Relaxed structures: Fm-3m Au(100) on Pn-3m SiC2N4(100)

5 cells of Au(100) on 1 of SiC2N4(100), with [031] along [010]; the film is strained by +2.1% and +2.1% in the plane and −4.0% along its normal. The learned potential PET-MAD placed the film on the substrate, for up to three pairs of terminations. DFT then relaxed up to 6 Å on each side of the interface, with the rest of the substrate held and the rest of the film rigid, and the same atoms of each slab alone.

The interface (Au30C12N24Si6), relaxed in r2SCAN+rVV10:
72
Lattice="6.6394 0 0 0 6.6394 0 0 0 43.2" pbc="T T F"
N 6.25 0.354 6.652
C 5.962 1.147 7.463
N 5.722 2.094 8.332
Si 4.474 2.384 9.283
N 3.151 1.415 9.513
C 2.099 1.264 10.105
N 4.364 3.817 10.141
C 5.108 4.778 10.286
N 5.747 5.762 10.47
N 1.057 1.089 10.661
Si 0.055 0.045 11.542
N 5.674 0.966 12.471
N 0.966 5.674 12.471
C 4.98 1.66 13.165
C 1.66 4.98 13.165
N 4.286 2.354 13.859
N 2.354 4.286 13.859
Si 3.32 3.32 14.825
N 2.354 2.354 15.791
N 4.286 4.286 15.791
C 1.66 1.66 16.485
C 4.98 4.98 16.485
N 0.966 0.966 17.179
N 5.674 5.674 17.179
Si 0 0 18.145
N 5.674 0.966 19.111
N 0.966 5.674 19.111
C 4.98 1.66 19.805
C 1.66 4.98 19.805
N 4.286 2.354 20.499
N 2.354 4.286 20.499
Si 3.37 3.369 21.462
N 4.393 4.381 22.331
N 2.453 2.439 22.52
C 4.842 5.345 22.883
C 1.486 2.048 23.109
N 5.281 6.337 23.431
N 0.508 1.669 23.729
N 1.345 5.641 23.663
Si 0.107 0.078 24.219
C 1.978 4.931 24.442
N 2.58 4.2 25.208
Au 6.522 6.451 26.545
Au 1.057 3.406 26.648
Au 4.054 5.021 26.603
Au 2.567 0.939 26.728
Au 5.101 2.281 26.749
Au 4.52 0.254 28.65
Au 3.173 3.011 28.636
Au 5.893 4.332 28.579
Au 1.851 5.575 28.589
Au 0.543 1.629 28.692
Au 2.538 0.961 30.609
Au 5.17 2.294 30.598
Au 1.189 3.639 30.611
Au 3.873 4.941 30.599
Au 6.524 6.284 30.599
Au 4.522 0.304 32.566
Au 0.538 1.632 32.566
Au 3.194 2.96 32.566
Au 5.85 4.288 32.566
Au 1.866 5.616 32.566
Au 2.53 0.966 34.558
Au 5.185 2.294 34.558
Au 1.202 3.622 34.558
Au 3.858 4.95 34.558
Au 6.513 6.278 34.558
Au 4.523 0.303 36.513
Au 0.539 1.631 36.513
Au 3.195 2.959 36.513
Au 5.851 4.287 36.513
Au 1.867 5.615 36.513

The strained slab of Fm-3m Au(100) alone (Au30), relaxed in r2SCAN+rVV10:
30
Lattice="6.6394 0 0 0 6.6394 0 0 0 23.04" pbc="T T F"
Au 2.515 0.981 6.581
Au 5.172 2.311 6.582
Au 1.186 3.638 6.58
Au 3.844 4.965 6.579
Au 6.495 6.289 6.584
Au 4.504 0.317 8.538
Au 0.522 1.642 8.535
Au 3.174 2.972 8.536
Au 5.831 4.297 8.538
Au 1.851 5.626 8.534
Au 2.511 0.979 10.529
Au 5.169 2.305 10.53
Au 1.184 3.635 10.528
Au 3.84 4.963 10.53
Au 6.497 6.289 10.527
Au 4.505 0.314 12.513
Au 0.521 1.641 12.513
Au 3.177 2.969 12.513
Au 5.832 4.297 12.513
Au 1.849 5.625 12.513
Au 2.512 0.975 14.506
Au 5.168 2.303 14.506
Au 1.185 3.631 14.506
Au 3.84 4.959 14.506
Au 6.496 6.287 14.506
Au 4.506 0.312 16.461
Au 0.522 1.64 16.461
Au 3.178 2.968 16.461
Au 5.833 4.296 16.461
Au 1.85 5.624 16.461
